Relaxed structures from a DFT study of a Ge dangling bond (backed by two Si and one Ge) near the interface of SiO2 on relaxed Si0.25Ge0.75(001)

They can include metastable forms and reference structures, such as a clean host or a free molecule. Learned potentials proposed many of the starting structures, and made any amorphous part.

A periodic cell (Ge70H3O72Si66, charge -1), relaxed in r2SCAN:
211
Lattice="11.2212 0 0 0 11.2212 0 0.0683 0.5976 30.4881" pbc="T T T"
O 10.57 5.571 0.101
O 11.141 0.324 0.345
O 3.576 11.127 0.434
Ge 6.676 1.18 0.5
Ge 1.672 7.428 0.484
O 5.377 9.302 0.451
Si 4.799 4.823 0.709
Si 6.684 6.386 0.721
Si 0.976 1.491 0.807
Si 10.087 10.38 0.824
Si 9.636 4.498 0.891
Si 5.885 8.376 1.712
Si 2.765 0.38 1.816
Ge 5.67 2.941 1.928
Ge 2.91 5.818 1.869
Ge 8.346 0.193 2.029
Ge 0.101 8.651 1.96
Ge 11.055 3.041 2.103
Ge 8.311 5.754 2.321
Ge 4.174 1.607 3.327
Ge 1.458 4.412 3.331
Ge 4.302 7.269 3.282
Ge 7.047 9.825 3.32
Ge 1.584 10.032 3.314
Ge 9.862 7.276 3.42
Ge 9.713 1.601 3.516
Ge 7.012 4.197 3.59
Ge 0.038 0.141 4.748
Si 2.916 8.627 4.744
Ge 5.588 11.312 4.69
Si 2.828 3.01 4.755
Ge 0.031 5.79 4.778
Ge 5.569 5.751 4.793
Si 8.477 8.617 4.824
Si 8.438 2.944 4.988
Ge 1.436 1.601 6.135
Ge 1.474 7.229 6.126
Ge 7.062 7.173 6.146
Ge 6.997 1.492 6.193
Si 4.174 4.368 6.175
Si 9.859 4.386 6.204
Si 4.23 9.977 6.157
Si 9.855 9.984 6.172
Ge 2.845 0.161 7.548
Ge 5.631 8.598 7.544
Ge 0.026 2.988 7.572
Ge 5.587 2.965 7.557
Ge 2.818 5.776 7.568
Ge 8.458 5.769 7.583
Ge 0.026 8.599 7.564
Ge 8.462 11.348 7.586
Ge 4.201 1.582 9.016
Ge 9.838 1.581 8.998
Ge 7.048 4.338 8.99
Ge 1.433 4.365 9.01
Ge 4.222 7.2 8.981
Ge 9.83 7.2 9.012
Ge 1.449 9.979 9.004
Ge 7.049 9.956 9.005
Si 2.839 2.999 10.404
Si 8.466 2.974 10.39
Ge 11.209 5.741 10.414
Ge 5.607 5.757 10.385
Si 2.852 8.589 10.395
Si 8.43 8.591 10.4
Ge 5.634 11.381 10.41
Ge 11.242 11.381 10.421
Si 9.8 9.967 11.746
Ge 1.456 1.618 11.807
Ge 7.077 1.603 11.797
Si 9.813 4.331 11.794
Si 4.206 4.371 11.773
Ge 1.448 7.161 11.763
Ge 7.029 7.181 11.78
Si 4.232 9.966 11.763
Ge 11.166 8.539 13.091
Ge 11.237 3.01 13.235
Ge 5.656 3.066 13.167
Ge 2.812 5.712 13.21
Ge 8.414 5.725 13.165
Ge 5.583 8.576 13.195
Ge 2.9 11.39 13.16
Ge 8.485 11.378 13.194
Ge 1.378 9.957 14.417
Ge 4.331 1.62 14.583
Ge 9.841 7.078 14.573
Ge 4.131 7.187 14.635
Ge 7.078 9.931 14.584
Ge 9.811 1.628 14.66
Ge 7.012 4.439 14.712
Ge 1.414 4.375 14.751
Si 8.502 8.527 15.924
Si 2.647 8.591 15.917
Ge 0.065 11.353 15.944
Si 2.858 2.885 16.042
Ge 5.756 11.388 16.003
Si 8.51 3.107 16.067
Ge 5.564 5.917 16.134
Ge 11.148 5.749 16.208
Ge 3.756 10.378 17.014
Si 2.018 0.87 17.116
Si 10.314 9.5 17.099
Si 0.815 7.794 17.237
Si 7.241 1.587 17.318
Si 4.263 4.297 17.379
Si 7.078 7.362 17.425
Ge 10.186 3.915 17.662
O 8.405 0.882 18.279
O 7.757 6.247 18.373
Si 5.551 2.663 18.529
O 3.319 5.081 18.522
O 6.504 8.528 18.459
H 3.962 10.014 18.483
O 9.905 9.935 18.643
O 1.855 0.806 18.781
O 4.369 1.585 18.933
O 1.019 7.694 18.894
Si 8.933 5.414 19.135
Si 9.014 11.076 19.362
Si 2.945 1.575 19.699
O 0.928 5.221 19.712
Si 2.411 4.618 19.782
O 9.945 6.567 19.752
O 2.317 3.035 19.873
Si 6.671 9.145 19.946
O 6.155 3.158 19.953
Si 0.315 6.698 19.961
O 7.726 10.361 20.049
O 9.973 0.612 20.456
O 8.169 4.781 20.459
O 5.228 9.682 20.495
Si 6.731 4.263 20.963
O 5.625 5.447 21.047
O 7.161 7.996 21.001
O 3.221 0.966 21.159
O 3.027 5.097 21.191
O 3.976 7.503 21.272
O 0.646 7.186 21.471
Si 4.258 5.972 21.707
Si 4.436 8.982 21.731
Si 10.576 11.469 21.921
O 3.145 9.818 22.211
O 10.072 9.956 22.163
O 0.968 11.454 22.165
O 6.875 3.518 22.387
Si 2.576 11.337 22.355
Si 6.953 7.983 22.605
O 5.551 8.769 22.921
O 9.936 1.247 23.018
Si 0.514 6.921 23.05
O 6.923 6.471 23.164
O 4.261 5.84 23.326
O 11.031 5.503 23.38
O 8.163 8.675 23.378
Si 9.68 9.151 23.492
O 10.776 8.014 23.74
O 3.107 0.655 23.793
O 1.95 7 23.778
Si 6.589 3.059 23.896
O 5.204 2.246 24.053
O 7.73 2 24.334
Si 9.343 1.964 24.333
O 9.852 3.474 24.345
Si 3.223 6.31 24.475
Si 10.148 5.01 24.639
Si 7.19 5.924 24.665
O 6.597 4.416 24.808
O 9.671 10.092 24.772
Si 4.092 1.39 24.851
O 8.791 5.86 24.859
O 2.8 5.015 25.333
O 3.928 7.393 25.446
O 9.829 1.24 25.704
O 3.195 2.439 25.685
O 6.527 6.987 25.711
O 4.769 11.588 25.932
O 10.994 5.143 26.006
Si 10.235 10.926 25.99
O 0.628 10.788 26.106
Si 3.224 3.881 26.391
Si 5.192 7.597 26.435
O 5.23 9.165 26.861
O 4.662 4.199 27.054
Si 4.52 10.594 27.203
O 9.592 10.315 27.348
O 2.913 10.442 27.366
Si 1.433 11.037 27.495
O 2.195 3.854 27.613
Si 10.742 5.087 27.591
O 1.334 1.389 27.808
O 5.006 6.721 27.787
O 9.237 5.594 27.939
O 10.951 3.568 28.161
Si 5.241 5.168 28.204
O 6.806 4.77 28.322
O 0.589 6.106 28.274
Si 1.188 2.878 28.389
O 5.048 11.177 28.642
Si 10.306 9.764 28.69
O 0.646 10.237 28.666
O 10.345 8.165 28.863
Si 8.076 5.442 29.053
Si 0.182 7.091 29.501
O 4.523 4.962 29.639
H 7.428 2.326 29.74
O 7.54 6.842 29.724
O 1.579 2.848 29.949
O 9.497 10.4 29.929
O 8.67 4.485 30.239
Si 5.103 11.346 30.281
H 2.744 9.046 30.436

A periodic cell (Ge70H3O72Si66, charge +1), relaxed in r2SCAN:
211
Lattice="11.2212 0 0 0 11.2212 0 0.0683 0.5976 30.4881" pbc="T T T"
O 10.597 5.558 0.107
O 11.147 0.32 0.355
O 3.584 11.126 0.44
Ge 6.684 1.174 0.493
Ge 1.682 7.426 0.469
O 5.38 9.301 0.46
Si 4.803 4.819 0.703
Si 6.691 6.38 0.715
Si 0.979 1.491 0.808
Si 10.09 10.376 0.817
Si 9.647 4.493 0.882
Si 5.893 8.371 1.71
Si 2.772 0.379 1.814
Ge 5.68 2.938 1.919
Ge 2.914 5.817 1.859
Ge 0.11 8.645 1.948
Ge 8.351 0.19 2.025
Ge 11.058 3.038 2.108
Ge 8.321 5.751 2.315
Ge 4.185 1.607 3.32
Ge 1.467 4.409 3.321
Ge 4.306 7.263 3.273
Ge 7.059 9.82 3.313
Ge 1.589 10.026 3.304
Ge 9.873 7.272 3.407
Ge 9.716 1.596 3.511
Ge 7.023 4.193 3.577
Ge 0.047 0.136 4.739
Si 2.839 3.008 4.747
Si 2.924 8.623 4.736
Ge 5.598 11.306 4.68
Ge 5.577 5.749 4.78
Ge 0.04 5.785 4.769
Si 8.488 8.612 4.815
Si 8.444 2.942 4.984
Ge 1.447 1.596 6.121
Ge 1.484 7.223 6.112
Ge 7.074 7.167 6.131
Si 4.24 9.973 6.145
Ge 7.005 1.485 6.179
Si 4.187 4.363 6.163
Si 9.871 4.381 6.193
Si 9.867 9.979 6.161
Ge 2.857 0.157 7.536
Ge 5.597 2.958 7.545
Ge 5.645 8.592 7.531
Ge 0.042 2.982 7.562
Ge 2.831 5.772 7.556
Ge 8.468 5.765 7.57
Ge 0.04 8.594 7.552
Ge 8.473 11.343 7.574
Ge 4.215 1.575 9.002
Ge 9.851 1.573 8.983
Ge 7.06 4.33 8.972
Ge 1.451 4.36 8.997
Ge 4.233 7.199 8.964
Ge 9.843 7.195 8.993
Ge 1.467 9.971 8.988
Ge 7.06 9.953 8.99
Si 2.856 2.992 10.395
Si 8.477 2.966 10.374
Ge 5.619 5.748 10.369
Ge 11.226 5.74 10.395
Si 2.87 8.586 10.385
Si 8.447 8.586 10.387
Ge 0.036 11.372 10.407
Ge 5.645 11.374 10.4
Ge 1.463 7.157 11.745
Si 9.812 9.961 11.732
Ge 1.479 1.601 11.787
Ge 7.092 1.596 11.78
Si 9.83 4.325 11.762
Si 4.223 4.37 11.763
Ge 7.03 7.187 11.756
Si 4.247 9.961 11.753
Ge 8.432 5.717 13.133
Ge 11.203 8.551 13.078
Ge 5.665 3.045 13.157
Ge 11.248 3.004 13.202
Ge 2.835 5.72 13.2
Ge 5.595 8.571 13.19
Ge 2.917 11.384 13.153
Ge 8.488 11.359 13.178
Ge 1.403 9.957 14.422
Ge 9.819 7.109 14.526
Ge 4.35 1.605 14.579
Ge 9.872 1.58 14.616
Ge 4.146 7.186 14.634
Ge 7.093 9.919 14.578
Ge 1.463 4.318 14.706
Ge 7 4.485 14.674
Si 8.512 8.529 15.94
Si 2.677 8.598 15.919
Si 2.899 2.871 16.048
Si 8.428 2.979 15.964
Ge 0.095 11.338 15.96
Ge 5.767 11.365 15.998
Ge 0.055 5.837 16.125
Ge 5.565 5.927 16.154
Ge 3.781 10.372 17.038
Si 2.051 0.86 17.133
Si 10.311 9.514 17.121
Ge 9.728 4.419 17.346
Si 0.85 7.854 17.271
Si 7.217 1.545 17.357
Si 4.268 4.301 17.393
Si 7.035 7.425 17.441
O 8.44 0.906 18.279
O 3.286 5.087 18.493
O 7.682 6.327 18.455
O 6.474 8.602 18.452
H 3.977 10.02 18.508
Si 5.555 2.674 18.557
O 9.883 9.932 18.657
O 1.871 0.803 18.79
O 1.041 7.707 18.913
O 4.373 1.618 18.994
Si 8.843 5.571 19.277
Si 9.013 11.089 19.388
O 0.874 5.216 19.636
Si 2.931 1.591 19.734
O 2.272 3.048 19.84
Si 2.372 4.631 19.757
O 9.949 6.644 19.774
O 6.268 3.183 19.917
Si 0.335 6.71 19.979
Si 6.641 9.188 19.963
O 7.699 10.404 20.047
O 9.98 0.626 20.461
O 5.198 9.716 20.504
O 8.161 4.852 20.554
Si 6.706 4.274 21.009
O 5.569 5.422 21.028
O 7.136 8.021 20.992
O 3.184 1.005 21.198
O 2.969 5.139 21.155
O 3.967 7.519 21.256
O 0.682 7.152 21.481
Si 4.216 5.986 21.701
Si 4.409 8.998 21.739
Si 10.555 11.472 21.945
O 10.049 9.954 22.148
O 3.113 9.83 22.202
O 0.943 11.464 22.191
O 6.837 3.505 22.404
Si 2.55 11.347 22.388
Si 6.93 7.995 22.608
O 5.528 8.78 22.919
O 9.887 1.243 23.022
O 6.9 6.474 23.145
Si 0.511 6.904 23.069
O 4.223 5.835 23.308
O 11.029 5.483 23.373
O 8.141 8.687 23.372
Si 9.664 9.149 23.486
O 10.748 7.998 23.707
O 3.093 0.643 23.82
O 1.936 7.003 23.804
Si 6.561 3.06 23.929
O 5.174 2.254 24.07
O 9.836 3.464 24.346
O 7.704 2.006 24.36
Si 9.316 1.959 24.353
Si 3.213 6.305 24.49
Si 10.139 4.999 24.636
Si 7.182 5.935 24.656
O 6.575 4.434 24.808
O 8.784 5.86 24.827
O 9.686 10.087 24.763
Si 4.075 1.386 24.878
O 2.799 5.005 25.339
O 3.937 7.386 25.441
O 9.809 1.229 25.713
O 3.171 2.429 25.707
O 6.535 7.007 25.697
O 4.769 11.587 25.944
O 10.985 5.143 25.998
Si 10.232 10.918 25.995
O 0.625 10.797 26.114
Si 3.216 3.875 26.405
Si 5.197 7.598 26.435
O 5.225 9.163 26.867
O 4.661 4.185 27.056
Si 4.517 10.589 27.211
O 9.585 10.291 27.343
O 2.91 10.443 27.377
Si 1.429 11.038 27.505
O 2.191 3.862 27.629
Si 10.74 5.087 27.586
O 1.331 1.387 27.83
O 5.019 6.71 27.78
O 9.236 5.596 27.934
O 10.946 3.57 28.161
Si 5.245 5.158 28.2
O 6.809 4.756 28.325
O 0.588 6.109 28.263
Si 1.183 2.881 28.396
O 5.051 11.172 28.648
Si 10.3 9.756 28.69
O 0.639 10.229 28.67
O 10.336 8.159 28.884
Si 8.078 5.436 29.047
Si 0.185 7.086 29.494
O 4.526 4.962 29.639
H 7.445 2.327 29.744
O 7.541 6.835 29.723
O 9.492 10.402 29.928
O 1.573 2.86 29.959
O 8.679 4.483 30.237
Si 5.108 11.342 30.281
H 2.759 9.047 30.44

A periodic cell (Ge70H3O72Si66, net moment 1 μB), relaxed in r2SCAN:
211
Lattice="11.2212 0 0 0 11.2212 0 0.0683 0.5976 30.4881" pbc="T T T"
O 10.59 5.558 0.111
O 11.143 0.319 0.352
O 3.58 11.125 0.44
Ge 6.681 1.175 0.502
Ge 1.682 7.425 0.484
O 5.379 9.3 0.462
Si 4.804 4.819 0.71
Si 6.688 6.381 0.722
Si 0.976 1.488 0.81
Si 10.089 10.374 0.824
Si 9.643 4.491 0.892
Si 5.891 8.37 1.716
Si 2.768 0.379 1.817
Ge 5.677 2.937 1.927
Ge 2.916 5.815 1.869
Ge 8.35 0.187 2.031
Ge 0.107 8.646 1.958
Ge 11.057 3.035 2.11
Ge 8.317 5.75 2.321
Ge 4.18 1.604 3.327
Ge 1.464 4.407 3.329
Ge 4.307 7.263 3.283
Ge 7.054 9.82 3.322
Ge 1.588 10.027 3.312
Ge 9.869 7.272 3.417
Ge 9.717 1.595 3.519
Ge 7.019 4.192 3.588
Ge 0.044 0.135 4.746
Si 2.921 8.622 4.742
Ge 5.594 11.306 4.688
Si 2.835 3.006 4.754
Ge 5.576 5.745 4.79
Ge 0.037 5.785 4.775
Si 8.485 8.612 4.823
Si 8.443 2.94 4.988
Ge 1.443 1.595 6.131
Ge 1.48 7.223 6.121
Ge 7.07 7.168 6.142
Ge 7.003 1.486 6.189
Si 4.182 4.363 6.172
Si 9.867 4.381 6.2
Si 4.236 9.972 6.154
Si 9.863 9.979 6.171
Ge 2.852 0.156 7.543
Ge 5.64 8.593 7.538
Ge 0.035 2.983 7.567
Ge 5.595 2.959 7.552
Ge 2.826 5.772 7.562
Ge 8.466 5.764 7.577
Ge 0.035 8.593 7.559
Ge 8.469 11.343 7.58
Ge 4.21 1.576 9.01
Ge 9.847 1.575 8.991
Ge 7.056 4.332 8.983
Ge 1.443 4.36 9.003
Ge 4.23 7.195 8.974
Ge 9.838 7.195 9.004
Ge 1.46 9.973 8.998
Ge 7.058 9.95 8.999
Si 2.848 2.993 10.396
Si 8.475 2.967 10.381
Ge 11.22 5.738 10.403
Ge 5.616 5.751 10.375
Si 2.863 8.584 10.39
Si 8.44 8.585 10.392
Ge 0.03 11.375 10.411
Ge 5.642 11.374 10.403
Si 9.811 9.962 11.736
Ge 1.469 1.609 11.796
Ge 7.087 1.596 11.787
Si 9.824 4.326 11.778
Si 4.215 4.367 11.764
Ge 1.456 7.156 11.755
Ge 7.035 7.179 11.768
Si 4.243 9.96 11.758
Ge 8.427 5.72 13.146
Ge 11.187 8.546 13.082
Ge 11.247 3.005 13.216
Ge 5.657 3.051 13.155
Ge 2.83 5.715 13.201
Ge 5.593 8.57 13.19
Ge 2.91 11.384 13.152
Ge 8.488 11.362 13.182
Ge 1.394 9.956 14.419
Ge 9.839 7.09 14.548
Ge 4.344 1.606 14.578
Ge 9.849 1.594 14.631
Ge 4.145 7.183 14.634
Ge 7.092 9.916 14.582
Ge 1.453 4.339 14.725
Ge 7.002 4.457 14.682
Si 8.514 8.521 15.938
Si 2.669 8.593 15.915
Si 2.888 2.871 16.045
Si 8.439 3.011 15.984
Ge 0.085 11.342 15.956
Ge 5.763 11.367 15.997
Ge 11.249 5.816 16.137
Ge 5.57 5.919 16.145
Ge 3.774 10.37 17.028
Si 2.042 0.86 17.126
Si 10.315 9.507 17.116
Si 7.224 1.55 17.341
Si 0.843 7.833 17.258
Si 4.271 4.295 17.385
Si 7.051 7.401 17.439
Ge 9.886 4.238 17.467
O 8.43 0.895 18.279
Si 5.557 2.666 18.545
O 3.304 5.078 18.506
O 7.696 6.31 18.451
O 6.48 8.582 18.45
H 3.971 10.015 18.498
O 9.895 9.932 18.657
O 1.867 0.801 18.788
O 1.038 7.699 18.907
O 4.374 1.604 18.975
Si 8.868 5.522 19.234
Si 9.014 11.082 19.38
Si 2.938 1.582 19.722
O 0.894 5.212 19.655
Si 2.388 4.622 19.765
O 9.95 6.616 19.772
O 2.289 3.039 19.857
O 6.232 3.171 19.93
Si 0.332 6.7 19.97
Si 6.649 9.174 19.953
O 7.709 10.387 20.05
O 9.975 0.621 20.464
O 8.166 4.826 20.529
O 5.207 9.705 20.502
Si 6.716 4.268 20.994
O 5.587 5.427 21.037
O 7.14 8.012 20.993
O 3.2 0.989 21.185
O 2.987 5.124 21.168
O 3.97 7.513 21.261
O 0.678 7.153 21.477
Si 4.229 5.98 21.703
Si 4.417 8.992 21.735
Si 10.564 11.471 21.939
O 3.122 9.823 22.206
O 10.064 9.952 22.156
O 0.953 11.464 22.184
O 6.851 3.508 22.4
Si 2.56 11.343 22.378
Si 6.936 7.991 22.604
O 5.534 8.775 22.92
O 9.905 1.241 23.027
Si 0.513 6.9 23.061
O 6.908 6.475 23.151
O 4.234 5.836 23.314
O 11.033 5.479 23.375
O 8.147 8.687 23.368
Si 9.67 9.144 23.486
O 10.751 7.99 23.711
O 3.1 0.644 23.812
O 1.938 6.998 23.801
Si 6.571 3.059 23.919
O 5.189 2.245 24.065
O 7.718 2.011 24.357
Si 9.33 1.956 24.355
O 9.861 3.458 24.368
Si 3.218 6.305 24.487
Si 10.148 4.999 24.642
Si 7.184 5.93 24.658
O 6.576 4.429 24.808
O 8.786 5.849 24.833
O 9.686 10.075 24.769
Si 4.083 1.384 24.871
O 2.805 5.008 25.342
O 3.937 7.388 25.442
O 9.81 1.218 25.716
O 3.183 2.432 25.699
O 6.536 7.001 25.702
O 4.769 11.584 25.944
O 10.992 5.16 26.004
Si 10.234 10.908 25.998
O 0.627 10.787 26.114
Si 3.223 3.875 26.404
Si 5.197 7.596 26.436
O 5.228 9.162 26.868
O 4.666 4.185 27.06
Si 4.519 10.589 27.214
O 9.589 10.285 27.348
O 2.912 10.44 27.375
Si 1.43 11.034 27.505
O 2.196 3.855 27.625
Si 10.744 5.091 27.591
O 1.331 1.386 27.819
O 5.016 6.71 27.781
O 9.239 5.597 27.939
O 10.949 3.569 28.152
Si 5.248 5.159 28.205
O 6.813 4.761 28.324
O 0.594 6.105 28.275
Si 1.184 2.878 28.393
Si 10.304 9.752 28.697
O 0.642 10.23 28.672
O 5.051 11.171 28.65
O 10.344 8.155 28.884
Si 8.081 5.438 29.054
Si 0.19 7.083 29.507
O 4.53 4.961 29.642
H 7.438 2.322 29.747
O 7.542 6.836 29.726
O 9.494 10.398 29.931
O 1.57 2.852 29.955
O 8.679 4.482 30.239
Si 5.107 11.342 30.287
H 2.754 9.045 30.443

A periodic cell (Ge70H3O72Si66, net moment 1 μB), relaxed in HSE06:
211
Lattice="11.2212 0 0 0 11.2212 0 0.0683 0.5976 30.4881" pbc="T T T"
O 10.57 5.57 0.12
O 11.143 0.309 0.371
Ge 6.683 1.168 0.5
Ge 1.675 7.417 0.491
O 5.382 9.292 0.465
O 3.589 11.115 0.455
Si 4.804 4.824 0.728
Si 6.688 6.377 0.744
Si 0.976 1.48 0.806
Si 10.091 10.365 0.833
Si 9.638 4.495 0.903
Si 5.888 8.368 1.723
Si 2.768 0.377 1.819
Ge 5.678 2.931 1.928
Ge 2.913 5.814 1.881
Ge 8.348 0.184 2.033
Ge 0.108 8.64 1.968
Ge 11.063 3.035 2.109
Ge 8.318 5.749 2.34
Ge 4.178 1.606 3.331
Ge 1.466 4.404 3.337
Ge 4.304 7.266 3.289
Ge 7.055 9.817 3.327
Ge 1.589 10.028 3.317
Ge 9.87 7.274 3.43
Ge 9.716 1.595 3.517
Ge 7.016 4.184 3.593
Ge 0.043 0.136 4.745
Si 2.923 8.626 4.747
Ge 5.592 11.305 4.686
Si 2.836 3.006 4.76
Ge 5.574 5.745 4.79
Ge 0.038 5.783 4.78
Si 8.485 8.612 4.831
Si 8.445 2.937 4.991
Ge 1.443 1.595 6.133
Ge 1.481 7.224 6.124
Ge 7.068 7.165 6.144
Ge 7.001 1.484 6.189
Si 4.182 4.364 6.174
Si 9.866 4.38 6.202
Si 4.237 9.974 6.157
Si 9.863 9.981 6.171
Ge 2.852 0.157 7.545
Ge 5.639 8.593 7.538
Ge 0.035 2.984 7.567
Ge 5.595 2.96 7.551
Ge 2.827 5.773 7.564
Ge 8.466 5.763 7.578
Ge 0.035 8.595 7.559
Ge 8.469 11.344 7.581
Ge 4.21 1.579 9.011
Ge 9.847 1.577 8.991
Ge 7.057 4.332 8.983
Ge 1.443 4.36 9.004
Ge 4.23 7.198 8.975
Ge 9.837 7.197 9.004
Ge 7.059 9.95 8.999
Ge 1.46 9.973 9
Si 2.848 2.996 10.398
Si 8.475 2.969 10.381
Ge 11.22 5.74 10.402
Ge 5.617 5.753 10.373
Si 2.864 8.586 10.39
Si 8.44 8.586 10.393
Ge 0.031 11.378 10.411
Ge 5.643 11.375 10.401
Si 9.811 9.964 11.732
Ge 1.469 1.61 11.798
Ge 7.088 1.598 11.785
Si 9.824 4.328 11.775
Si 4.216 4.369 11.761
Ge 1.458 7.158 11.754
Ge 7.034 7.18 11.77
Si 4.244 9.961 11.755
Ge 5.658 3.054 13.149
Ge 8.429 5.721 13.143
Ge 11.186 8.549 13.079
Ge 11.246 3.01 13.213
Ge 2.832 5.718 13.199
Ge 5.591 8.572 13.189
Ge 2.914 11.384 13.151
Ge 8.489 11.363 13.178
Ge 1.396 9.956 14.417
Ge 9.839 7.096 14.545
Ge 4.347 1.608 14.573
Ge 9.848 1.597 14.627
Ge 4.143 7.188 14.637
Ge 7.094 9.919 14.578
Ge 1.453 4.345 14.721
Ge 7.003 4.457 14.678
Si 8.516 8.525 15.934
Si 2.664 8.597 15.919
Ge 0.091 11.348 15.944
Si 2.891 2.874 16.032
Si 8.438 3.01 15.981
Ge 5.766 11.372 15.991
Ge 11.25 5.824 16.128
Ge 5.576 5.92 16.14
Ge 3.775 10.379 17.021
Si 2.049 0.869 17.113
Si 10.317 9.517 17.105
Si 7.222 1.556 17.342
Si 0.835 7.839 17.258
Si 4.271 4.294 17.371
Si 7.06 7.396 17.435
Ge 9.896 4.233 17.458
O 8.417 0.911 18.295
O 7.72 6.304 18.431
Si 5.548 2.669 18.534
O 3.306 5.074 18.488
O 6.488 8.567 18.45
H 3.973 10.023 18.492
O 9.895 9.955 18.639
O 1.864 0.824 18.771
O 1.018 7.698 18.906
O 4.367 1.606 18.955
Si 8.874 5.509 19.229
Si 9.013 11.089 19.378
O 0.903 5.213 19.643
Si 2.938 1.591 19.709
Si 2.397 4.629 19.753
O 9.951 6.593 19.785
O 2.3 3.049 19.856
O 6.206 3.178 19.921
Si 6.654 9.169 19.948
Si 0.33 6.692 19.971
O 7.715 10.378 20.039
O 9.973 0.617 20.468
O 8.157 4.807 20.508
O 5.212 9.703 20.486
Si 6.71 4.259 20.987
O 7.139 8.017 20.995
O 2.998 5.142 21.147
O 5.594 5.425 21.056
O 3.2 0.996 21.17
O 3.989 7.521 21.273
O 0.675 7.136 21.48
Si 4.234 5.986 21.705
Si 4.429 9.006 21.73
Si 10.574 11.478 21.94
O 3.135 9.839 22.195
O 10.082 9.964 22.172
O 0.962 11.475 22.175
O 6.855 3.49 22.385
Si 2.568 11.354 22.367
Si 6.938 8.009 22.604
O 5.546 8.808 22.913
O 9.92 1.249 23.027
Si 0.507 6.896 23.064
O 6.898 6.499 23.161
O 4.215 5.835 23.313
O 11.026 5.48 23.386
O 8.154 8.7 23.357
Si 9.675 9.148 23.489
O 10.748 7.989 23.705
O 3.107 0.656 23.801
O 1.927 6.996 23.811
Si 6.579 3.053 23.907
O 5.212 2.219 24.059
O 7.737 2.025 24.351
Si 9.345 1.957 24.356
O 9.889 3.451 24.384
Si 3.209 6.306 24.491
Si 10.143 4.998 24.65
Si 7.173 5.929 24.654
O 6.562 4.428 24.782
O 8.771 5.83 24.827
O 9.68 10.058 24.785
Si 4.094 1.381 24.865
O 2.808 5.012 25.352
O 3.936 7.386 25.441
O 9.81 1.207 25.712
O 3.21 2.444 25.686
O 6.528 6.99 25.707
O 4.759 11.578 25.945
O 10.971 5.175 26.016
Si 10.229 10.899 26.004
O 0.62 10.772 26.116
Si 3.228 3.876 26.407
Si 5.194 7.593 26.436
O 5.223 9.159 26.864
O 4.658 4.193 27.082
Si 4.513 10.583 27.214
O 9.586 10.291 27.358
O 2.908 10.435 27.375
Si 1.427 11.025 27.5
O 2.189 3.839 27.617
Si 10.732 5.084 27.601
O 1.327 1.377 27.802
O 5.014 6.714 27.782
O 9.23 5.585 27.961
O 10.945 3.558 28.14
Si 5.242 5.169 28.222
O 6.802 4.763 28.347
O 0.583 6.09 28.292
Si 1.177 2.865 28.381
Si 10.306 9.751 28.699
O 0.642 10.23 28.672
O 5.042 11.159 28.654
O 10.351 8.155 28.874
Si 8.073 5.435 29.074
Si 0.179 7.079 29.512
H 7.438 2.317 29.743
O 4.525 4.986 29.657
O 7.535 6.83 29.749
O 1.557 2.831 29.942
O 9.504 10.386 29.94
O 8.671 4.48 30.258
Si 5.106 11.331 30.29
H 2.747 9.032 30.44
